Relaxed surfaces of LiFeO2 (P41212)

Miller indices refer to the conventional cell with roughly a = 5.4 Å, c = 6.4 Å. A slab's termination, or an adsorbate's site, needn't be the most stable one. Unless it was free, the lattice is the bulk crystal's, which may come from another functional.

A (201) slab (20 Fe, 20 Li and 40 O atoms), relaxed in r2SCAN+U with the first 28 atoms held:
80
Lattice="5.3754 0 0 0 13.8452 0 0 0 26.6788" pbc="T T F"
O 1.739 4.566 11.41
O 4.318 6.301 11.401
Li 0.986 6.349 11.462
Fe 3.612 4.577 11.559
Fe 1.764 0.92 12.024
O 3.636 0.806 12.12
O 0.949 13.084 12.082
Fe 4.451 12.97 12.178
Fe 0.924 9.313 12.643
Li 3.674 7.541 12.74
O 1.63 7.589 12.801
O 4.427 9.323 12.792
Li 1.701 3.836 13.319
O 3.745 3.913 13.311
O 1.057 2.011 13.368
Li 4.389 2.088 13.359
O 1.739 10.445 13.887
Li 0.986 12.228 13.939
O 4.318 12.18 13.878
Fe 3.612 10.456 14.036
Fe 1.764 6.799 14.501
O 0.949 5.118 14.559
O 3.636 6.685 14.597
Fe 4.451 5.003 14.655
Fe 0.924 1.346 15.12
Li 3.674 13.42 15.217
O 4.427 1.357 15.269
O 1.63 13.468 15.278
Li 0.791 3.326 6.98
O 4.415 3.305 6.972
O 1.672 9.705 7.903
Li 3.592 9.715 7.924
O 4.438 11.358 7.907
Fe 0.855 11.316 7.999
Fe 3.642 4.09 8.316
O 3.688 5.975 8.442
O 1.701 4.013 8.457
Li 1.8 5.94 8.496
O 1.752 12.592 8.919
O 4.431 0.365 9.139
Fe 3.655 12.62 9.109
Li 0.855 0.412 9.211
O 0.955 7.177 9.602
Fe 1.777 8.843 9.571
O 3.654 8.772 9.63
Fe 4.446 7.068 9.679
Fe 0.971 3.455 10.084
Li 3.704 1.624 10.232
O 4.425 3.526 10.152
O 1.625 1.736 10.352
O 1.056 9.975 10.878
Li 4.374 10.053 10.899
Li 1.763 11.791 10.918
O 3.719 11.847 10.872
O 1.032 7.922 15.807
Li 4.451 7.978 15.761
Li 1.686 9.716 15.78
O 3.744 9.794 15.801
O 4.313 4.187 16.326
Li 1.017 4.3 16.447
O 1.737 2.398 16.526
Fe 3.658 2.469 16.595
O 0.966 10.997 17.049
Fe 1.758 12.7 17
Fe 4.464 10.925 17.108
O 3.642 12.592 17.077
Li 3.543 5.511 17.468
O 1.743 5.559 17.541
Fe 0.968 7.148 17.569
O 4.44 7.177 17.76
O 4.388 1.911 18.222
O 1 13.794 18.237
Li 4.486 13.829 18.183
Fe 0.954 1.834 18.362
Fe 3.542 8.453 18.679
O 1.751 8.411 18.772
Li 0.905 10.054 18.754
O 4.359 10.064 18.776
O 1.727 2.618 19.706
Li 3.477 2.599 19.699

A (101) slab (12 Fe, 12 Li and 24 O atoms), relaxed in r2SCAN+U with the first 16 atoms held:
48
Lattice="5.3754 0 0 0 8.3422 0 0 0 25.9402" pbc="T T F"
O 1.057 6.853 11.181
Li 4.389 6.929 11.196
Li 1.701 0.267 11.676
O 3.745 0.344 11.691
Li 3.674 3.978 12.223
O 1.63 4.005 12.296
Fe 0.924 5.698 12.657
O 4.427 5.664 12.802
O 0.949 1.124 13.24
Fe 4.451 0.986 13.299
O 3.636 2.609 13.742
Fe 1.764 2.747 13.684
O 1.739 6.411 14.18
Fe 3.612 6.377 14.326
O 4.318 8.07 14.687
Li 0.986 8.097 14.759
Li 4.46 2.207 7.232
O 0.976 2.046 7.285
O 3.651 3.728 7.723
Li 1.839 3.638 7.762
Li 3.626 7.431 8.294
O 1.668 7.511 8.293
Fe 0.961 0.813 8.489
O 4.476 0.715 8.656
Fe 4.431 4.421 9.17
O 0.941 4.576 9.157
Fe 1.763 6.172 9.592
O 3.643 6.075 9.655
O 1.776 1.525 10.003
Fe 3.658 1.493 10.187
Li 0.989 3.219 10.621
O 4.351 3.155 10.619
Li 4.425 3.531 15.23
O 1.055 3.401 15.297
Li 1.684 5.156 15.788
O 3.75 5.238 15.843
Li 3.702 0.53 16.321
O 1.618 0.588 16.358
Fe 0.894 2.228 16.75
O 4.39 2.23 16.88
O 0.945 5.895 17.459
Fe 4.441 5.952 17.462
Fe 1.891 7.493 17.527
O 3.715 7.589 17.822
Fe 3.476 3.117 18.175
O 1.682 2.97 18.29
Li 0.823 4.551 18.786
O 4.273 4.598 18.798

A (112) slab (20 Fe, 20 Li and 40 O atoms), relaxed in r2SCAN+U:
80
Lattice="7.6019 0 0 0 9.9241 0 0 0 26.3517" pbc="T T F"
O 0.053 1.078 7.508
O 5.509 3.463 7.528
O 3.69 6.082 7.497
O 6.141 8.113 7.548
Li 4.324 7.695 7.901
Fe 6.781 2.491 8.3
Fe 4.863 5.031 8.316
Fe 6.529 9.747 8.274
Li 2.332 5.252 8.373
Li 1.446 0.219 8.511
Li 3.968 2.425 8.611
Fe 7.281 7.217 8.798
O 5.433 1.072 9.326
O 3.558 4.073 9.382
O 1.223 6.308 9.433
O 0.224 8.959 9.422
O 6.042 6.009 9.5
O 2.555 1.251 9.596
O 3.718 8.361 9.746
O 0.058 3.183 9.785
Fe 3.954 0.206 10.269
Li 7.52 5.028 10.353
Fe 2.425 7.23 10.564
Fe 1.372 2.219 10.714
Li 5.128 7.09 10.808
Li 6.237 2.128 10.944
Fe 3.714 4.27 11.2
Li 0.116 9.286 11.22
O 3.608 6.111 11.545
O 0.155 1.187 11.739
O 2.335 3.224 11.947
O 5.164 3.326 11.979
O 1.501 8.081 11.968
O 4.006 0.326 12.135
O 6.236 8.152 12.06
O 7.493 5.36 12.285
Fe 0.077 7.149 12.752
Li 3.725 2.121 12.889
Li 1.32 4.265 13.176
Fe 6.253 4.265 13.176
Li 2.491 9.227 13.176
Fe 5.195 9.227 13.176
Li 3.725 6.409 13.463
Fe 0.077 1.381 13.599
O 7.493 3.171 14.067
O 4.006 8.205 14.216
O 6.236 0.378 14.291
O 1.501 0.45 14.383
O 5.164 5.205 14.373
O 2.335 5.306 14.404
O 0.155 7.343 14.613
O 3.608 2.42 14.807
Li 0.116 9.169 15.131
Fe 3.714 4.261 15.152
Li 6.237 6.403 15.407
Li 5.128 1.44 15.544
Fe 1.372 6.312 15.638
Fe 2.425 1.301 15.788
Li 7.52 3.502 15.999
Fe 3.954 8.324 16.083
O 3.718 0.169 16.605
O 0.058 5.347 16.567
O 2.555 7.279 16.755
O 1.223 2.223 16.919
O 6.042 2.521 16.852
O 0.224 9.496 16.93
O 3.558 4.457 16.97
O 5.433 7.459 17.026
Fe 7.281 1.314 17.554
Li 3.968 6.105 17.74
Li 1.446 8.311 17.841
Li 2.332 3.279 17.979
Fe 4.863 3.499 18.035
Fe 6.781 6.04 18.052
Fe 6.529 8.708 18.077
Li 4.324 0.835 18.45
O 6.141 0.418 18.803
O 5.509 5.067 18.824
O 0.053 7.453 18.844
O 3.69 2.448 18.854
